Relaxed crystal structures

TaO(PO4) (P4/nmm), relaxed in PBEsol:
{"group": "P4/nmm", "origin": 2, "cell": {"a": 6.47, "c": 3.98}, "sites": [["Ta", "2c", 0.25, 0.25, 0.2644], ["P", "2a", 0.75, 0.25, 0], ["O", "2c", 0.25, 0.25, 0.7227], ["O", "8i", 0.25, 0.555, 0.2197]]}
